Relaxed structures from a DFT study of these cases:
- bis(diethylamino)silane adsorbed on a full inhibitor layer of (dimethylamino)trimethylsilane (bound by SiMe3(NMe2) → SiC5H14N* + ½ H2; 1.9 per nm²) on bare Ru(0001)
- the reaction SiH2(NEt2)2 → SiH(NEt2)2* + H* (SiH2(NEt2)2 = bis(diethylamino)silane) at a full inhibitor layer of (dimethylamino)trimethylsilane (bound by SiMe3(NMe2) → SiC5H14N* + ½ H2; 1.9 per nm²) on bare Ru(0001)
- the reaction SiH2(NEt2)2 → SiH2(NEt2)2* (between the inhibitors; SiH2(NEt2)2 = bis(diethylamino)silane) at a full inhibitor layer of (dimethylamino)trimethylsilane (bound by SiMe3(NMe2) → SiC5H14N* + ½ H2; 1.9 per nm²) on bare Ru(0001)
- the reaction SiH2(NEt2)2 → C8H21N2Si* + H* (by C-H scission; SiH2(NEt2)2 = bis(diethylamino)silane) at a full inhibitor layer of (dimethylamino)trimethylsilane (bound by SiMe3(NMe2) → SiC5H14N* + ½ H2; 1.9 per nm²) on bare Ru(0001)
- the reaction [C5H14NSi]* + SiH2(NEt2)2 → NEt2* + [C5H14NSi]SiH2(NEt2)* (SiH2(NEt2)2 = bis(diethylamino)silane) at a full inhibitor layer of (dimethylamino)trimethylsilane (bound by SiMe3(NMe2) → SiC5H14N* + ½ H2; 1.9 per nm²) on bare Ru(0001)
- bis(diethylamino)silane adsorbed on a full inhibitor layer of (dimethylamino)trimethylsilane (bound by SiMe3(NMe2) → SiC5H14N* + ½ H2; 1.9 per nm²), less one molecule per cell, on bare Ru(0001)
- the reaction SiH2(NEt2)2 → SiH(NEt2)2* + H* (SiH2(NEt2)2 = bis(diethylamino)silane) at a full inhibitor layer of (dimethylamino)trimethylsilane (bound by SiMe3(NMe2) → SiC5H14N* + ½ H2; 1.9 per nm²), less one molecule per cell, on bare Ru(0001)

They can include metastable forms and reference structures, such as a clean host or a free molecule. Learned potentials proposed many of the starting structures, and made any amorphous part.

A slab (C23H64N5Ru100Si4), relaxed in r2SCAN+rVV10 with the first 50 atoms held:
196
Lattice="13.485 0 0 -6.7425 11.6784 0 0 0 30" pbc="T T F"
Ru 0 1.557 6
Ru 2.697 1.557 6
Ru 5.394 1.557 6
Ru 8.091 1.557 6
Ru 10.788 1.557 6
Ru -1.349 3.893 6
Ru 1.348 3.893 6
Ru 4.045 3.893 6
Ru 6.742 3.893 6
Ru 9.439 3.893 6
Ru -2.697 6.229 6
Ru 0 6.229 6
Ru 2.697 6.229 6
Ru 5.394 6.229 6
Ru 8.091 6.229 6
Ru -4.046 8.564 6
Ru -1.349 8.564 6
Ru 1.348 8.564 6
Ru 4.045 8.564 6
Ru 6.742 8.564 6
Ru -5.394 10.9 6
Ru -2.697 10.9 6
Ru 0 10.9 6
Ru 2.697 10.9 6
Ru 5.394 10.9 6
Ru 1.348 0.779 8.126
Ru 4.045 0.779 8.126
Ru 6.742 0.779 8.126
Ru 9.439 0.779 8.126
Ru 12.136 0.779 8.126
Ru 0 3.114 8.126
Ru 2.697 3.114 8.126
Ru 5.394 3.114 8.126
Ru 8.091 3.114 8.126
Ru 10.788 3.114 8.126
Ru -1.349 5.45 8.126
Ru 1.348 5.45 8.126
Ru 4.045 5.45 8.126
Ru 6.742 5.45 8.126
Ru 9.439 5.45 8.126
Ru -2.697 7.786 8.126
Ru 0 7.786 8.126
Ru 2.697 7.786 8.126
Ru 5.394 7.786 8.126
Ru 8.091 7.786 8.126
Ru -4.046 10.121 8.126
Ru -1.349 10.121 8.126
Ru 1.348 10.121 8.126
Ru 4.045 10.121 8.126
Ru 6.742 10.121 8.126
Ru 0.002 1.567 10.248
Ru 2.695 1.563 10.245
Ru 4.051 3.901 10.247
Ru 0.002 6.22 10.247
Ru -1.342 8.562 10.25
Ru 4.035 8.565 10.247
Ru 0.011 10.892 10.249
Ru 5.398 1.563 10.254
Ru 8.09 1.562 10.251
Ru 10.784 1.553 10.252
Ru -1.336 3.89 10.257
Ru 1.344 3.888 10.258
Ru 6.74 3.904 10.257
Ru 9.443 3.892 10.252
Ru -2.695 6.222 10.253
Ru 2.696 6.228 10.258
Ru 5.4 6.225 10.261
Ru 8.079 6.226 10.251
Ru -4.058 8.555 10.252
Ru 1.348 8.572 10.263
Ru 6.737 8.561 10.251
Ru -5.396 10.914 10.252
Ru -2.684 10.894 10.252
Ru 2.688 10.891 10.259
Ru 5.386 10.9 10.255
Ru 1.344 0.746 12.329
Ru 4.06 0.799 12.28
Ru 6.734 0.819 12.28
Ru 9.462 0.795 12.293
Ru 12.103 0.755 12.277
Ru 2.733 3.126 12.304
Ru 5.397 3.094 12.29
Ru 8.098 3.088 12.293
Ru 10.765 3.123 12.293
Ru 9.479 5.435 12.279
Ru -1.371 5.456 12.286
Ru 1.376 5.463 12.291
Ru 4.014 5.46 12.292
Ru 0.003 7.75 12.312
Ru -2.685 7.759 12.28
Ru 2.707 7.757 12.289
Ru 5.364 7.803 12.308
Ru 8.122 7.795 12.333
Ru -4.044 10.123 12.277
Ru -1.375 10.141 12.328
Ru 4.061 10.133 12.29
Ru 6.72 10.124 12.284
Ru -0.003 3.1 12.392
Ru 6.754 5.444 12.398
Ru 1.346 10.138 12.401
C 1.261 0.278 14.418
H 0.264 7.277 14.429
C 8.499 7.959 14.434
C -1.736 10.363 14.424
H 3.056 3.426 14.545
H 4.853 7.892 14.48
H 9.092 0.423 14.717
N -0.059 3.013 14.668
H 11.311 3.184 14.667
H 7.83 3.543 14.71
N 6.847 5.424 14.693
H -4.013 7.535 14.73
N 1.284 10.267 14.698
H -6.341 11.325 14.696
H -1.872 11.411 14.733
H 7.325 0.597 14.799
H 1.063 4.812 14.802
H -4.997 9.006 14.774
H -2.629 9.811 14.758
H -4.574 11.435 14.763
H 11.914 1.522 14.864
H 5.486 3.827 14.892
H 8.915 4.943 14.85
H -0.698 5.006 14.908
H 4.731 5.431 14.87
H 2.392 8.474 14.937
H 3.358 9.958 14.903
C -1.389 2.568 15.136
C 1.43 11.668 15.14
C 0.145 4.373 15.204
C 7.94 4.546 15.154
C 5.593 4.863 15.233
Si 1.199 1.873 15.34
Si 7.137 7.105 15.332
H -1.248 7.349 15.34
C -0.234 7.757 15.295
C 2.422 9.516 15.264
Si -0.304 9.62 15.31
C 2.822 2.791 15.418
C 5.509 8.013 15.363
H 3.647 2.078 15.513
H 5.692 9.086 15.47
H 8.237 0.054 16.236
H -1.474 2.684 16.224
H 7.918 4.436 16.247
H 0.32 7.398 16.17
H 4.912 7.679 16.219
H 2.839 3.455 16.29
H 0.203 4.359 16.302
H 5.597 4.867 16.334
H 2.419 9.559 16.364
H 9.494 2.52 16.561
H 6.385 2.242 16.998
C 0.72 1.551 17.136
H 10.287 4.686 17.112
C 7.614 6.923 17.149
C -0.412 10.064 17.138
H -0.145 0.89 17.227
H 8.638 6.566 17.27
H -0.514 11.138 17.297
H -1.311 9.587 17.541
H 1.565 1.053 17.622
H 7.56 7.916 17.607
H 0.506 2.461 17.706
H 6.952 6.266 17.722
H 0.437 9.709 17.727
H 10.645 0.789 17.899
Si 9.835 2.037 17.925
H -0.823 5.165 17.894
H -1.892 6.572 17.891
C 6.114 2.29 18.056
H 5.358 3.069 18.183
C 10.562 4.705 18.172
H 5.656 1.339 18.334
C -1.709 5.602 18.357
N 10.775 3.32 18.588
H 7.743 3.568 18.636
H 9.712 5.16 18.705
N 8.407 1.597 18.77
C 7.343 2.584 18.911
H 2.092 11.258 19.025
H 7.188 0.02 19.406
H -1.487 5.78 19.411
C 8.227 0.353 19.504
C 11.327 3.138 19.927
H 7.048 2.674 19.966
H -1.153 3.572 19.976
H 11.461 2.062 20.086
C 8.598 0.44 20.981
H 9.461 3.288 21.016
C 10.465 3.714 21.046
H 10.373 4.799 20.961
H 9.656 0.678 21.101
H 8.019 1.21 21.495
H 1.661 11.167 21.482
H 10.903 3.495 22.022

A slab (C23H64N5Ru100Si4), relaxed in r2SCAN+rVV10 with the first 50 atoms held:
196
Lattice="13.485 0 0 -6.7425 11.6784 0 0 0 30" pbc="T T F"
Ru 0 1.557 6
Ru 2.697 1.557 6
Ru 5.394 1.557 6
Ru 8.091 1.557 6
Ru 10.788 1.557 6
Ru -1.349 3.893 6
Ru 1.348 3.893 6
Ru 4.045 3.893 6
Ru 6.742 3.893 6
Ru 9.439 3.893 6
Ru -2.697 6.229 6
Ru 0 6.229 6
Ru 2.697 6.229 6
Ru 5.394 6.229 6
Ru 8.091 6.229 6
Ru -4.046 8.564 6
Ru -1.349 8.564 6
Ru 1.348 8.564 6
Ru 4.045 8.564 6
Ru 6.742 8.564 6
Ru -5.394 10.9 6
Ru -2.697 10.9 6
Ru 0 10.9 6
Ru 2.697 10.9 6
Ru 5.394 10.9 6
Ru 1.348 0.779 8.126
Ru 4.045 0.779 8.126
Ru 6.742 0.779 8.126
Ru 9.439 0.779 8.126
Ru 12.136 0.779 8.126
Ru 0 3.114 8.126
Ru 2.697 3.114 8.126
Ru 5.394 3.114 8.126
Ru 8.091 3.114 8.126
Ru 10.788 3.114 8.126
Ru -1.349 5.45 8.126
Ru 1.348 5.45 8.126
Ru 4.045 5.45 8.126
Ru 6.742 5.45 8.126
Ru 9.439 5.45 8.126
Ru -2.697 7.786 8.126
Ru 0 7.786 8.126
Ru 2.697 7.786 8.126
Ru 5.394 7.786 8.126
Ru 8.091 7.786 8.126
Ru -4.046 10.121 8.126
Ru -1.349 10.121 8.126
Ru 1.348 10.121 8.126
Ru 4.045 10.121 8.126
Ru 6.742 10.121 8.126
Ru 2.695 1.565 10.239
Ru 5.397 1.569 10.246
Ru 4.046 3.892 10.249
Ru -2.688 6.22 10.248
Ru -1.34 8.56 10.24
Ru 4.045 8.567 10.249
Ru 6.735 8.559 10.239
Ru 5.384 10.896 10.245
Ru 0.008 1.569 10.251
Ru 8.096 1.559 10.25
Ru 10.783 1.561 10.251
Ru -1.338 3.887 10.256
Ru 1.347 3.885 10.26
Ru 6.742 3.903 10.254
Ru 9.441 3.889 10.251
Ru -0.001 6.228 10.251
Ru 2.697 6.227 10.257
Ru 5.402 6.232 10.26
Ru 8.078 6.23 10.252
Ru -4.058 8.57 10.253
Ru 1.341 8.569 10.26
Ru -5.382 10.908 10.251
Ru -2.696 10.885 10.253
Ru 0.006 10.887 10.252
Ru 2.688 10.894 10.254
Ru 1.308 0.757 12.335
Ru 4.036 0.772 12.297
Ru 6.723 0.798 12.298
Ru 9.448 0.806 12.293
Ru 12.13 0.751 12.296
Ru 2.722 3.12 12.294
Ru 5.361 3.129 12.286
Ru 8.112 3.093 12.293
Ru 10.762 3.109 12.294
Ru 4.025 5.445 12.294
Ru -1.317 5.465 12.29
Ru 1.356 5.472 12.295
Ru 9.469 5.457 12.3
Ru -2.694 7.799 12.301
Ru -0.004 7.761 12.296
Ru 2.714 7.767 12.293
Ru 5.374 7.804 12.294
Ru 8.134 7.759 12.339
Ru -4.044 10.12 12.299
Ru 4.049 10.088 12.286
Ru 6.757 10.116 12.3
Ru -1.347 10.169 12.34
Ru 0.009 3.148 12.414
Ru 6.707 5.437 12.411
Ru 1.381 10.095 12.41
C 0.044 0.229 14.025
C 9.194 6.922 14.045
C -1.152 11.515 14.041
H 12.397 0.476 14.156
H 6.357 0.708 14.158
H 9.561 5.824 14.169
H 4.674 0.291 14.474
H -3.445 7.492 14.486
H 6.844 10.884 14.459
N 6.729 5.437 14.743
N 1.36 10.121 14.739
H 8.654 0.499 14.841
N 0.04 3.102 14.757
H 6.589 3.335 14.832
H 3.263 11.031 14.826
H 3.086 1.992 14.939
H 11.463 2.589 14.917
H 8.249 3.948 14.87
H 1.923 4.072 14.948
H -1.675 4.324 14.869
H 4.915 6.525 14.947
H -1.096 8.014 14.936
H 6.091 8.624 14.913
H 4.742 4.766 14.962
H 0.517 5.145 14.969
H 1.304 8.008 14.963
H 2.922 8.721 14.958
C 7.23 4.13 15.228
C 2.251 11.203 15.211
Si 0.648 1.469 15.278
C -1.327 3.361 15.262
C 0.898 4.175 15.308
C 5.368 5.599 15.302
Si 7.799 6.804 15.277
C 1.892 8.86 15.305
Si -0.352 10.391 15.293
C 2.464 1.514 15.7
C 6.81 8.333 15.684
C -1.184 8.776 15.715
H 2.802 0.476 15.792
H 7.521 9.159 15.793
H -2.251 8.981 15.853
H 7.219 4.082 16.325
H 2.288 11.23 16.307
H -1.345 3.398 16.36
H 0.886 4.159 16.41
H 5.393 5.594 16.403
H 1.892 8.893 16.406
H 6.29 8.206 16.639
H 2.622 2.007 16.664
H -0.793 8.378 16.656
H 6.872 0.657 16.826
H 12.211 0.945 16.815
H 9.238 5.453 16.829
C -0.189 1.029 16.905
C 8.565 6.309 16.922
C -0.287 11.33 16.927
H 0.193 0.056 17.231
H 10.015 2.422 17.329
H 9.158 7.152 17.292
H -1.31 11.435 17.301
H -1.874 5.811 17.482
H 0.034 1.749 17.696
H 7.819 6.072 17.685
H 0.286 10.8 17.694
H 10.271 0.227 17.895
C -1.71 6.116 18.519
H -1.942 7.18 18.598
H -0.648 5.994 18.743
Si 9.874 2.817 18.764
H 8.609 3.591 18.917
H 4.621 9.982 18.933
C 10.078 0.034 18.952
H -0.335 3.739 18.984
H 2.413 11.114 18.989
H 9.847 5.532 19.264
N 11.077 3.873 19.391
C -2.589 5.316 19.475
C 4.485 10.891 19.523
H 5.417 11.459 19.494
N 9.889 1.323 19.598
H -1.103 2.287 19.609
C -1.078 3.375 19.711
H -2.404 5.657 20.502
H 4.299 10.59 20.556
H 7.51 0.935 20.896
C 9.638 1.305 21.033
C -0.613 3.726 21.12
H -0.472 4.8 21.249
H 1.722 11.156 21.197
H 0.343 3.241 21.328
C 8.379 0.541 21.428
H 9.55 2.344 21.366
H 10.502 0.891 21.57
H -1.341 3.386 21.86
H 8.201 0.632 22.501

A slab (C15H42N3Ru100Si3), relaxed in r2SCAN+rVV10 with the first 50 atoms held:
163
Lattice="13.485 0 0 -6.7425 11.6784 0 0 0 25" pbc="T T F"
Ru 0 1.557 6
Ru 2.697 1.557 6
Ru 5.394 1.557 6
Ru 8.091 1.557 6
Ru 10.788 1.557 6
Ru -1.349 3.893 6
Ru 1.348 3.893 6
Ru 4.045 3.893 6
Ru 6.742 3.893 6
Ru 9.439 3.893 6
Ru -2.697 6.229 6
Ru 0 6.229 6
Ru 2.697 6.229 6
Ru 5.394 6.229 6
Ru 8.091 6.229 6
Ru -4.046 8.564 6
Ru -1.349 8.564 6
Ru 1.348 8.564 6
Ru 4.045 8.564 6
Ru 6.742 8.564 6
Ru -5.394 10.9 6
Ru -2.697 10.9 6
Ru 0 10.9 6
Ru 2.697 10.9 6
Ru 5.394 10.9 6
Ru 1.348 0.779 8.126
Ru 4.045 0.779 8.126
Ru 6.742 0.779 8.126
Ru 9.439 0.779 8.126
Ru 12.136 0.779 8.126
Ru 0 3.114 8.126
Ru 2.697 3.114 8.126
Ru 5.394 3.114 8.126
Ru 8.091 3.114 8.126
Ru 10.788 3.114 8.126
Ru -1.349 5.45 8.126
Ru 1.348 5.45 8.126
Ru 4.045 5.45 8.126
Ru 6.742 5.45 8.126
Ru 9.439 5.45 8.126
Ru -2.697 7.786 8.126
Ru 0 7.786 8.126
Ru 2.697 7.786 8.126
Ru 5.394 7.786 8.126
Ru 8.091 7.786 8.126
Ru -4.046 10.121 8.126
Ru -1.349 10.121 8.126
Ru 1.348 10.121 8.126
Ru 4.045 10.121 8.126
Ru 6.742 10.121 8.126
Ru 2.694 1.565 10.24
Ru 5.398 1.57 10.246
Ru 8.095 1.559 10.25
Ru 9.44 3.887 10.249
Ru -2.687 6.221 10.246
Ru -0.001 6.228 10.25
Ru -1.339 8.561 10.241
Ru 4.044 8.568 10.249
Ru 6.735 8.558 10.242
Ru 5.383 10.895 10.245
Ru 0.008 1.568 10.251
Ru 10.783 1.56 10.251
Ru -1.338 3.887 10.254
Ru 1.348 3.885 10.261
Ru 4.047 3.892 10.25
Ru 6.742 3.904 10.255
Ru 2.697 6.226 10.256
Ru 5.402 6.231 10.26
Ru 8.079 6.23 10.251
Ru -4.057 8.57 10.253
Ru 1.342 8.569 10.26
Ru -5.382 10.908 10.253
Ru -2.696 10.886 10.253
Ru 0.006 10.887 10.252
Ru 2.687 10.894 10.255
Ru 12.13 0.75 12.296
Ru 1.305 0.755 12.338
Ru 4.04 0.77 12.3
Ru 6.724 0.801 12.298
Ru 9.447 0.806 12.294
Ru 2.722 3.119 12.294
Ru 5.364 3.132 12.287
Ru 8.113 3.094 12.293
Ru 10.761 3.106 12.292
Ru 4.027 5.442 12.293
Ru -1.316 5.465 12.286
Ru 1.357 5.473 12.293
Ru 9.47 5.452 12.295
Ru -2.697 7.796 12.303
Ru -0.005 7.76 12.294
Ru 2.715 7.768 12.291
Ru 5.372 7.805 12.293
Ru 8.138 7.759 12.338
Ru -4.045 10.121 12.3
Ru 4.048 10.089 12.288
Ru 6.756 10.112 12.3
Ru -1.347 10.17 12.34
Ru 0.009 3.147 12.41
Ru 6.71 5.447 12.407
Ru 1.376 10.092 12.41
C 0.041 0.243 14.041
C 9.231 6.911 14.033
C -1.16 11.53 14.034
H 12.389 0.471 14.157
H 6.354 0.719 14.155
H 9.593 5.808 14.152
H 4.665 0.31 14.466
H -3.394 7.474 14.461
H 6.852 10.899 14.472
N 6.723 5.5 14.75
N 0.029 3.119 14.753
H 6.415 3.418 14.843
H -1.659 4.377 14.837
N 1.332 10.094 14.75
H 3.266 10.925 14.839
H 8.707 0.444 14.866
H 11.441 2.65 14.868
H 8.117 3.896 14.871
H 1.925 4.059 14.949
H 4.684 4.984 14.918
H 0.539 5.157 14.93
H 4.997 6.724 14.934
H 1.197 7.982 14.944
H 2.84 8.633 14.947
H 3.051 1.977 14.967
H -1.161 8.044 14.978
H 6.262 8.694 14.994
C -1.341 3.406 15.233
C 7.119 4.16 15.237
C 2.266 11.135 15.233
Si 0.611 1.485 15.305
C 0.899 4.187 15.295
C 5.368 5.76 15.285
Si 7.877 6.796 15.305
C 1.816 8.806 15.299
Si -0.376 10.41 15.299
C 2.425 1.518 15.736
C -1.267 8.829 15.731
H 2.752 0.477 15.843
C 6.98 8.369 15.75
H -2.334 9.068 15.799
H 7.736 9.156 15.84
H -1.38 3.441 16.331
H 7.107 4.112 16.334
H 2.313 11.153 16.33
H 0.875 4.194 16.395
H 5.367 5.74 16.386
H 1.819 8.823 16.399
H 2.589 2.024 16.692
H 6.475 8.272 16.716
H -0.942 8.45 16.704
H 6.863 0.693 16.795
H 12.15 0.937 16.806
H 9.302 5.343 16.788
C -0.258 1.079 16.925
C 8.664 6.22 16.916
C -0.294 11.369 16.917
H 0.156 0.14 17.304
H 9.293 7.032 17.294
H -1.316 11.481 17.293
H -0.097 1.839 17.695
H 7.925 5.995 17.691
H 0.281 10.851 17.69

A slab (C23H64N5Ru100Si4), relaxed in r2SCAN+rVV10 with the first 50 atoms held:
196
Lattice="13.485 0 0 -6.7425 11.6784 0 0 0 30" pbc="T T F"
Ru 0 1.557 6
Ru 2.697 1.557 6
Ru 5.394 1.557 6
Ru 8.091 1.557 6
Ru 10.788 1.557 6
Ru -1.349 3.893 6
Ru 1.348 3.893 6
Ru 4.045 3.893 6
Ru 6.742 3.893 6
Ru 9.439 3.893 6
Ru -2.697 6.229 6
Ru 0 6.229 6
Ru 2.697 6.229 6
Ru 5.394 6.229 6
Ru 8.091 6.229 6
Ru -4.046 8.564 6
Ru -1.349 8.564 6
Ru 1.348 8.564 6
Ru 4.045 8.564 6
Ru 6.742 8.564 6
Ru -5.394 10.9 6
Ru -2.697 10.9 6
Ru 0 10.9 6
Ru 2.697 10.9 6
Ru 5.394 10.9 6
Ru 1.348 0.779 8.126
Ru 4.045 0.779 8.126
Ru 6.742 0.779 8.126
Ru 9.439 0.779 8.126
Ru 12.136 0.779 8.126
Ru 0 3.114 8.126
Ru 2.697 3.114 8.126
Ru 5.394 3.114 8.126
Ru 8.091 3.114 8.126
Ru 10.788 3.114 8.126
Ru -1.349 5.45 8.126
Ru 1.348 5.45 8.126
Ru 4.045 5.45 8.126
Ru 6.742 5.45 8.126
Ru 9.439 5.45 8.126
Ru -2.697 7.786 8.126
Ru 0 7.786 8.126
Ru 2.697 7.786 8.126
Ru 5.394 7.786 8.126
Ru 8.091 7.786 8.126
Ru -4.046 10.121 8.126
Ru -1.349 10.121 8.126
Ru 1.348 10.121 8.126
Ru 4.045 10.121 8.126
Ru 6.742 10.121 8.126
Ru 0.005 1.558 10.245
Ru 5.408 1.552 10.239
Ru 8.101 1.559 10.235
Ru 1.353 3.885 10.224
Ru 4.04 3.9 10.228
Ru 6.745 3.899 10.238
Ru 9.44 3.899 10.236
Ru 2.69 6.235 10.239
Ru -5.391 10.911 10.219
Ru 0.01 10.89 10.249
Ru 5.387 10.898 10.243
Ru 2.695 1.549 10.254
Ru 10.794 1.557 10.253
Ru -1.339 3.899 10.256
Ru -2.688 6.223 10.256
Ru 0.009 6.223 10.266
Ru 5.403 6.234 10.258
Ru 8.078 6.23 10.261
Ru -4.054 8.56 10.265
Ru -1.338 8.551 10.266
Ru 1.349 8.568 10.285
Ru 4.032 8.569 10.254
Ru 6.744 8.565 10.262
Ru -2.696 10.897 10.258
Ru 2.691 10.893 10.26
Ru 5.356 3.119 12.249
Ru 4.091 0.81 12.311
Ru 6.695 0.795 12.296
Ru 9.459 0.801 12.289
Ru 12.134 0.796 12.282
Ru -0.01 3.053 12.303
Ru 2.722 3.092 12.297
Ru 8.109 3.123 12.263
Ru 10.795 3.106 12.284
Ru 9.439 5.426 12.27
Ru 4.014 5.46 12.272
Ru -2.709 7.789 12.28
Ru 2.717 7.781 12.298
Ru 5.36 7.805 12.301
Ru -4.038 10.126 12.309
Ru -1.364 10.082 12.282
Ru 4.057 10.109 12.278
Ru 6.74 10.153 12.308
Ru 1.347 0.762 12.367
Ru -1.383 5.413 12.378
Ru 1.385 5.424 12.426
Ru 6.722 5.416 12.374
Ru -0.004 7.798 12.428
Ru 8.091 7.756 12.362
Ru 1.361 10.177 12.399
H 1.391 3.93 13.373
C -5.34 11.056 14.011
C 5.727 0.911 14.205
H -0.142 7.821 14.184
H -4.421 10.38 14.19
H 7.237 10.365 14.185
H 4.636 0.62 14.304
H 8.78 1.105 14.36
Si 0.41 6.259 14.366
H 5.321 8.619 14.447
H 10.516 3.308 14.543
H 5.132 3.633 14.519
C 8.153 7.702 14.522
H -1.734 9.458 14.529
H 3.375 11.567 14.492
H 7.62 3.337 14.553
N 6.578 5.183 14.634
H -2.315 7.272 14.582
H 5.81 1.899 14.664
N -1.244 5.494 14.652
H -3.281 5.818 14.712
N 1.427 10.763 14.694
H -0.448 3.571 14.843
H 4.468 5.237 14.778
H 9.121 7.34 14.845
C 9.131 0.187 14.878
H 8.621 4.749 14.929
H 8.106 8.736 14.866
C 5.304 4.584 15.039
H 12.529 1.039 15.129
H 1.808 2.625 15.05
C 7.65 4.294 15.107
C -2.38 6.306 15.106
H 4.289 7.321 15.054
H 2.96 9.381 15.061
C 5.223 7.851 15.24
H 1.342 8.748 15.308
Si -0.208 11.311 15.282
C -1.166 4.204 15.38
H 2.491 4.774 15.442
Si 6.788 6.834 15.362
C 1.967 9.62 15.45
H 3.309 1.836 15.493
C 11.007 3.459 15.52
C -1.428 9.925 15.478
Si 1.337 0.307 15.668
C 2.252 1.922 15.755
H 9.265 0.454 15.936
H 11.19 2.474 15.945
N 1.201 6.32 15.945
H -2.336 10.361 15.909
C 12.995 0.549 15.991
H 5.289 4.38 16.117
H -1.089 9.127 16.137
H 5.74 11.272 16.134
H 10.292 3.974 16.162
H 7.538 4.069 16.178
H 5.099 8.418 16.172
C 2.083 5.228 16.349
H -0.743 4.381 16.377
H 2.057 9.855 16.52
C -2.578 6.576 16.592
H -3.523 7.109 16.71
H -0.002 7.811 16.74
H 7.29 9.548 16.723
H 2.175 2.338 16.764
H 1.503 4.437 16.846
H 3.892 6.349 16.833
H -0.655 1.161 16.882
H 7.357 1.331 16.936
N -4.718 11.018 16.942
C 6.833 0.374 16.988
H -1.802 7.208 17.011
C 0.748 7.105 17.09
H -2.635 5.665 17.187
C 7.054 6.493 17.204
C 3.214 5.631 17.29
H 8.029 6.055 17.426
C -5.397 9.833 17.409
H 3.573 0.641 17.5
H 5.864 0.56 17.457
H 1.575 7.727 17.458
H -4.709 8.979 17.485
H 3.785 4.741 17.563
H 6.29 5.819 17.604
H 0.654 11.395 17.656
H 6.979 7.423 17.77
C -3.729 11.473 17.893
H -0.57 5.604 17.989
H -3.01 10.673 18.118
H 2.849 6.068 18.218
C 0.191 6.323 18.284
H 7.636 9.984 18.403
H 0.968 5.778 18.817
H 2.561 0.1 18.85
H -0.265 7.021 18.991
